Relaxed structures: Pnma YF3(101) on R-3m Ba2NF(0001)

1 cell of YF3(101) on 4 of Ba2NF(0001), with [010] along [1-100]; the film is strained by +3.2% and +0.8% in the plane and −1.4% along its normal. The learned potential PET-MAD placed the film on the substrate, for up to three pairs of terminations. DFT then relaxed up to 6 Å on each side of the interface, with the rest of the substrate held and the rest of the film rigid, and the same atoms of each slab alone.

The interface (32 Ba, 88 F, 16 N and 24 Y atoms), relaxed in r2SCAN+rVV10:
160
Lattice="-5.9652 -3.444 0 3.9768 -6.888 0 0 0 61.44" pbc="T T F"
F 1.969 -8.043 6.857
F -0.02 -4.599 6.857
Ba 1.927 -5.778 8.118
Ba -0.062 -2.334 8.118
Ba -1.95 -5.724 8.211
Ba -3.938 -2.28 8.211
N -0.014 -6.891 9.602
N -2.002 -3.446 9.602
N 3.967 -6.882 9.834
N 1.979 -3.438 9.834
Ba -2.013 -8.046 11.218
Ba 2.016 -8.015 11.176
Ba -4.001 -4.602 11.218
Ba 0.028 -4.571 11.176
F -1.988 -5.74 13.079
F 1.988 -5.74 13.079
F -3.977 -2.296 13.079
F 0 -2.296 13.079
Ba 0 -6.888 14.861
Ba -1.988 -3.444 14.861
Ba 1.988 -3.444 14.861
Ba 0 0 14.861
N -1.988 -8.036 16.363
N -3.977 -4.592 16.363
N 0 -4.592 16.363
N -1.988 -1.148 16.363
Ba -1.988 -5.74 17.865
Ba 1.988 -5.74 17.865
Ba -3.977 -2.296 17.865
Ba 0 -2.296 17.865
F 0 -6.888 19.648
F -1.988 -3.444 19.648
F 1.988 -3.444 19.648
F 0 0 19.648
Ba -1.988 -8.036 21.431
Ba -3.977 -4.592 21.431
Ba 0 -4.592 21.431
Ba -1.988 -1.148 21.431
N -1.988 -5.74 22.933
N 1.988 -5.74 22.933
N -3.977 -2.296 22.933
N 0 -2.296 22.933
Ba 0 -6.888 24.435
Ba -1.988 -3.444 24.435
Ba 1.988 -3.444 24.435
Ba 0 0 24.435
F -1.988 -8.036 26.218
F -3.977 -4.592 26.218
F 0 -4.592 26.218
F -1.988 -1.148 26.218
Ba -2.012 -5.712 28.019
Ba 1.92 -5.679 28.035
Ba -0.082 -2.267 27.965
Ba -0.022 -9.162 28.053
N -1.969 -3.452 29.428
N -0.015 -0.024 29.449
N -3.92 -6.902 29.532
N 0.05 -6.817 29.663
Ba -1.999 -8.008 31.012
Ba -4.119 -4.707 30.96
Ba 1.986 -7.882 31.059
Ba -0.138 -4.499 31.111
F -2.904 -3.013 32.554
F -2.201 -5.785 32.68
F 2.608 -5.668 33.081
F 0.212 -2.32 33.257
F -0.64 -7.765 33.624
F 0.291 -5.12 33.995
Y -3.647 -2.638 34.457
F -1.978 -1.141 34.636
Y -1.605 -5.887 34.711
F -5.7 -3.362 34.808
F -3.731 -5.01 34.874
F -1.633 -3.628 35.005
Y 2.098 -5.809 35.147
Y 0.032 -2.101 35.383
F -2.234 -7.801 35.766
F 0.139 -6.726 35.964
F 1.09 -3.978 36.252
F -3.783 -2.434 36.608
F 2.822 -7.019 36.935
F -1.945 -5.532 37.084
F -4.693 -5.078 37.369
F -1.008 -2.922 37.41
Y -0.887 -7.484 37.813
F -3.067 -7.996 38.267
F 0.668 -5.831 38.304
Y -3.014 -3.745 38.276
Y 0.828 -3.538 38.645
F -1.132 -9.629 38.658
F 1.099 -8.328 38.669
Y 2.653 -6.699 39.146
F -3.397 -5.681 39.455
F -1.172 -4.398 39.454
F -0.201 -1.77 39.873
F -1.061 -7.155 39.999
F 1.577 -4.844 40.467
F -3.26 -3.342 40.596
F -2.055 -9.759 41.012
F 1.69 -7.6 41.013
Y -2.135 -5.299 41.318
Y -0.319 -8.443 41.77
F -4.326 -5.82 41.842
F -0.581 -3.661 41.84
F -2.38 -7.437 42.163
F -0.163 -6.155 42.165
Y -0.426 -1.371 42.233
Y 1.392 -4.515 42.684
F -4.658 -3.497 42.992
F -2.433 -2.215 42.991
F 2.515 -6.474 43.41
F -2.322 -4.971 43.537
F 0.316 -2.66 44.004
F -0.544 -8.046 44.133
F -3.315 -7.575 44.55
F 0.429 -5.416 44.551
Y -3.395 -3.115 44.855
Y -1.579 -6.26 45.307
F -5.587 -3.636 45.379
F -1.841 -1.478 45.377
F -3.641 -5.253 45.7
F -1.424 -3.971 45.703
Y 2.29 -6.076 45.771
Y 0.132 -2.332 46.221
F -1.942 -8.202 46.53
F 0.283 -6.919 46.529
F 1.254 -4.29 46.948
F -3.582 -2.788 47.074
F 3.032 -7.365 47.542
F -1.804 -5.863 47.671
F -4.576 -5.391 48.087
F -0.831 -3.232 48.088
Y -0.679 -7.82 48.393
Y -2.84 -4.076 48.845
F -2.871 -8.341 48.917
F 0.875 -6.182 48.915
F -4.893 -3.061 49.232
F -2.692 -1.792 49.236
Y 1.025 -3.884 49.3
Y 2.873 -7.084 49.779
F -3.177 -6.033 50.042
F -0.974 -4.762 50.043
F 0.009 -2.126 50.464
F -0.871 -7.482 50.705
F 1.735 -5.113 51.095
F -3.046 -3.713 51.238
F -1.856 -10.09 51.613
F 1.878 -7.936 51.614
Y -1.895 -5.712 51.868
Y -0.063 -8.888 52.455
F -4.039 -6.064 52.482
F -0.516 -4.031 52.483
F -2.174 -7.721 53.019
F -0.015 -6.474 53.022
Y -0.276 -1.63 53.062
Y 1.565 -4.816 53.263
F -4.656 -3.668 53.747
F -2.285 -2.296 53.751
F 2.595 -6.605 53.945
F 0.668 -3.267 54.545

The strained slab of Pnma YF3(101) alone (72 F and 24 Y atoms), relaxed in r2SCAN+rVV10:
96
Lattice="-5.9652 -3.444 0 3.9768 -6.888 0 0 0 35.84" pbc="T T F"
F -2.617 -4.435 7.184
F -0.586 -7.951 7.788
F -3.27 -7.443 7.953
F 0.317 -5.372 7.953
Y -3.523 -2.865 8.431
Y -1.686 -6.045 8.633
F -5.757 -3.378 8.693
F -1.96 -1.188 8.693
Y 2.068 -5.66 9.248
F -3.903 -5.054 9.216
F -1.438 -3.632 9.218
Y -0.076 -1.948 9.838
F -2.104 -7.904 10.092
F 0.132 -6.614 10.092
F 1.08 -3.949 10.465
F -3.689 -2.578 10.587
F 2.877 -7.062 10.995
F -1.988 -5.524 11.238
F -4.762 -5.067 11.661
F -0.998 -2.894 11.66
Y -0.878 -7.446 11.921
Y -3.002 -3.767 12.402
F -3.052 -8.034 12.469
F 0.719 -5.858 12.466
F -1.104 -9.623 12.748
F 1.12 -8.339 12.747
Y 0.869 -3.587 12.854
Y 2.684 -6.727 13.303
F -3.366 -5.709 13.611
F -1.141 -4.426 13.61
F -0.17 -1.798 14.03
F -1.03 -7.183 14.156
F 1.608 -4.872 14.623
F -3.228 -3.37 14.752
F -2.024 -9.787 15.169
F 1.721 -7.628 15.17
Y -2.103 -5.327 15.475
Y -0.287 -8.472 15.926
F -4.295 -5.848 15.998
F -0.549 -3.69 15.997
F -2.349 -7.465 16.319
F -0.132 -6.183 16.322
Y -0.395 -1.4 16.39
Y 1.424 -4.543 16.84
F -4.627 -3.526 17.149
F -2.402 -2.243 17.148
F 2.546 -6.502 17.567
F -2.29 -5 17.694
F 0.347 -2.688 18.161
F -0.512 -8.075 18.29
F -3.284 -7.603 18.706
F 0.461 -5.444 18.708
Y -3.364 -3.144 19.012
Y -1.548 -6.288 19.464
F -5.556 -3.664 19.536
F -1.81 -1.506 19.534
Y 2.321 -6.104 19.927
F -3.61 -5.282 19.857
F -1.393 -3.999 19.86
Y 0.163 -2.36 20.378
F -1.91 -8.23 20.686
F 0.314 -6.947 20.685
F 1.285 -4.319 21.105
F -3.551 -2.816 21.231
F 3.063 -7.393 21.698
F -1.773 -5.891 21.828
F -4.545 -5.42 22.244
F -0.8 -3.261 22.245
Y -0.648 -7.848 22.55
Y -2.809 -4.104 23.001
F -2.84 -8.369 23.073
F 0.906 -6.21 23.072
F -4.861 -3.09 23.388
F -2.661 -1.82 23.393
Y 1.057 -3.913 23.457
Y 2.904 -7.113 23.936
F -3.146 -6.061 24.198
F -0.943 -4.79 24.2
F 0.04 -2.155 24.62
F -0.84 -7.51 24.861
F 1.766 -5.142 25.252
F -3.014 -3.742 25.395
F -1.825 -10.118 25.769
F 1.909 -7.964 25.771
Y -1.864 -5.74 26.024
Y -0.031 -8.916 26.612
F -4.008 -6.093 26.638
F -0.485 -4.059 26.64
F -2.143 -7.749 27.176
F 0.016 -6.502 27.179
Y -0.245 -1.658 27.219
Y 1.596 -4.844 27.419
F -4.625 -3.696 27.904
F -2.253 -2.325 27.908
F 2.626 -6.634 28.102
F 0.7 -3.295 28.701
